Relaxed surfaces of SnTeSc2Pt2 (P-4m2)

Miller indices refer to the conventional cell with roughly a = 4.5 Å, c = 6.3 Å. A slab's termination, or an adsorbate's site, needn't be the most stable one. Unless it was free, the lattice is the bulk crystal's, which may come from another functional.

A (001) slab (4 Pt, 4 Sc, 2 Sn and 2 Te atoms), relaxed in r2SCAN+rVV10 with the first 6 atoms held:
12
Lattice="4.4992 0 0 0 4.4992 0 0 0 25.9666" pbc="T T F"
Pt 0 2.25 10.594
Sc 0 0 12.187
Te 2.25 2.25 12.187
Pt 2.25 0 13.78
Sn 0 0 15.352
Sc 2.25 2.25 15.352
Pt 2.25 0 7.683
Sn 0 0 8.99
Sc 2.25 2.25 9.025
Pt 0 2.25 16.875
Sc 0 0 18.383
Te 2.25 2.25 18.726

A (110) slab (10 Pt, 10 Sc, 5 Sn and 5 Te atoms), relaxed in r2SCAN+rVV10:
30
Lattice="6.3297 0 0 0 6.3628 0 0 0 30.807" pbc="T T F"
Pt 4.728 1.592 7.904
Sn 0.12 3.313 8.862
Te 3.026 6.223 8.975
Sc 3.142 3.206 9.077
Sc 0.009 6.349 9.16
Pt 1.541 1.627 10.67
Pt 4.782 4.749 10.669
Sc 3.164 0.003 12.18
Te 3.163 3.177 12.236
Sc 6.324 3.181 12.206
Sn 6.329 0 12.25
Pt 4.751 1.583 13.815
Pt 1.576 4.773 13.81
Sn 0 3.178 15.404
Sc 3.165 3.179 15.404
Sc 0 6.359 15.404
Te 3.165 6.359 15.404
Pt 1.579 1.583 16.992
Pt 4.754 4.773 16.997
Sn 0.001 0 18.557
Sc 3.165 0.003 18.627
Sc 0.006 3.181 18.601
Te 3.166 3.177 18.571
Pt 4.789 1.627 20.137
Pt 1.548 4.749 20.138
Sc 6.32 6.349 21.647
Sc 3.187 3.206 21.73
Te 3.304 6.223 21.832
Sn 6.209 3.313 21.945
Pt 1.602 1.592 22.903

A (101) slab (8 Pt, 8 Sc, 4 Sn and 4 Te atoms), relaxed in r2SCAN+rVV10 with the first 12 atoms held:
24
Lattice="4.4992 0 0 0 7.7658 0 0 0 27.7351" pbc="T T F"
Te 2.25 1.276 11.117
Sn 0 5.159 11.117
Pt 0 2.574 12.04
Pt 2.25 6.44 12.028
Sc 2.25 3.856 12.951
Sc 0 7.739 12.951
Sn 0 2.552 14.784
Te 2.25 6.435 14.784
Pt 2.25 3.834 15.695
Pt 0 7.734 15.707
Sc 2.25 1.249 16.618
Sc 0 5.132 16.618
Te 2.25 3.791 7.433
Sn 0 7.732 7.66
Pt 2.25 1.197 8.434
Pt 0 5.172 8.395
Sc 0 2.618 9.235
Sc 2.25 6.354 9.255
Te 2.25 3.823 18.452
Sn 0 7.733 18.461
Pt 2.25 1.231 19.404
Pt 0 5.139 19.395
Sc 0 2.504 20.225
Sc 2.25 6.447 20.15

A (100) slab (6 Pt, 6 Sc, 3 Sn and 3 Te atoms), relaxed in r2SCAN+rVV10 with the first 6 atoms held:
18
Lattice="4.4992 0 0 0 6.3297 0 0 0 26.148" pbc="T T F"
Sn 0 0 11.949
Pt 2.25 1.572 11.949
Sc 0 3.165 11.949
Sc 2.25 0 14.199
Te 2.25 3.165 14.199
Pt 0 4.758 14.199
Sn 0 6.142 7.189
Sc 0 3.034 7.488
Pt 2.25 1.469 7.619
Te 2.25 3.171 9.7
Pt 0 4.722 9.708
Sc 2.25 6.311 9.709
Sn 0 0.057 16.401
Pt 2.25 1.566 16.42
Sc 0 3.185 16.507
Pt 0 4.816 18.542
Sc 2.25 6.327 18.57
Te 2.25 3.101 18.848

A (103) slab (12 Pt, 12 Sc, 6 Sn and 6 Te atoms), relaxed in r2SCAN+rVV10 with the first 14 atoms held:
36
Lattice="4.4992 0 0 0 14.908 0 0 0 26.3429" pbc="T T F"
Pt 0 6.744 11.271
Pt 2.25 14.189 11.252
Te 2.25 1.994 11.739
Sn 0 9.448 11.739
Sc 2.25 7.412 12.694
Sc 0 14.866 12.694
Pt 0 2.671 13.181
Pt 2.25 10.116 13.162
Sn 0 5.375 13.649
Te 2.25 12.829 13.649
Sc 2.25 3.338 14.604
Sc 0 10.792 14.604
Pt 2.25 6.042 15.072
Pt 0 13.505 15.091
Pt 0 0.127 7.681
Sn 0 2.728 7.917
Te 2.25 9.814 7.932
Sc 2.25 0.63 8.89
Sc 0 8.17 8.918
Pt 2.25 3.295 9.359
Pt 0 10.782 9.441
Te 2.25 6.038 9.692
Sn 0 13.45 9.813
Sc 2.25 11.464 10.701
Sc 0 4.059 10.775
Sn 0 1.284 15.52
Te 2.25 8.737 15.522
Sc 0 6.65 16.569
Sc 2.25 14.226 16.569
Pt 2.25 1.902 16.993
Pt 0 9.331 17.011
Sn 0 12.093 17.467
Te 2.25 4.761 17.594
Sc 0 2.728 18.11
Sc 2.25 10.045 18.237
Pt 2.25 12.606 18.681

A (112) slab (10 Pt, 10 Sc, 5 Sn and 5 Te atoms), relaxed in r2SCAN+rVV10:
30
Lattice="6.3628 0 0 0 8.975 0 0 0 23.8896" pbc="T T F"
Sn 3.257 6.694 7.211
Te 3.275 2.176 7.329
Sc 0.033 6.65 7.515
Sc 0.076 2.235 7.561
Pt 1.574 4.481 7.613
Pt 1.595 8.881 7.66
Pt 4.782 2.227 9.726
Sc 3.158 4.442 9.663
Sn 6.312 4.456 9.722
Pt 4.768 6.689 9.696
Te 6.295 8.948 9.713
Sc 3.151 8.961 9.681
Sn 3.161 2.209 11.945
Sc 6.352 2.209 11.945
Pt 1.551 4.447 11.939
Te 3.136 6.696 11.945
Sc 6.324 6.696 11.945
Pt 1.551 8.945 11.95
Pt 4.782 2.19 14.163
Sc 3.151 4.431 14.208
Te 6.295 4.444 14.177
Pt 4.768 6.703 14.194
Sc 3.158 8.95 14.226
Sn 6.312 8.936 14.168
Pt 1.595 4.511 16.23
Sc 0.076 2.182 16.328
Pt 1.574 8.911 16.277
Sc 0.033 6.742 16.374
Te 3.275 2.241 16.56
Sn 3.257 6.698 16.678

A (201) slab (10 Pt, 10 Sc, 5 Sn and 5 Te atoms), relaxed in r2SCAN+rVV10 with the first 10 atoms held:
30
Lattice="4.4992 0 0 0 13.4351 0 0 0 25.4985" pbc="T T F"
Pt 0 3.73 11.163
Sc 2.25 5.211 11.689
Sn 0 11.928 11.689
Pt 2.25 13.41 12.216
Sc 0 1.475 12.749
Te 2.25 8.193 12.749
Pt 0 9.694 13.283
Sn 0 4.457 13.809
Sc 2.25 11.175 13.809
Pt 2.25 5.939 14.336
Sn 0 0.111 7.589
Pt 2.25 1.417 8.139
Sc 0 3.009 8.531
Te 2.25 9.653 8.465
Pt 0 11.247 9.071
Sn 0 5.96 9.477
Sc 2.25 12.598 9.582
Pt 2.25 7.413 10.137
Sc 0 8.96 10.524
Te 2.25 2.232 10.678
Te 2.25 0.754 14.868
Sc 0 7.42 14.89
Pt 0 2.278 15.452
Sc 2.25 3.73 15.917
Sn 0 10.535 15.889
Pt 2.25 11.96 16.489
Sc 0 13.433 16.953
Te 2.25 6.577 17.113
Pt 0 8.274 17.332
Sc 2.25 9.694 17.753
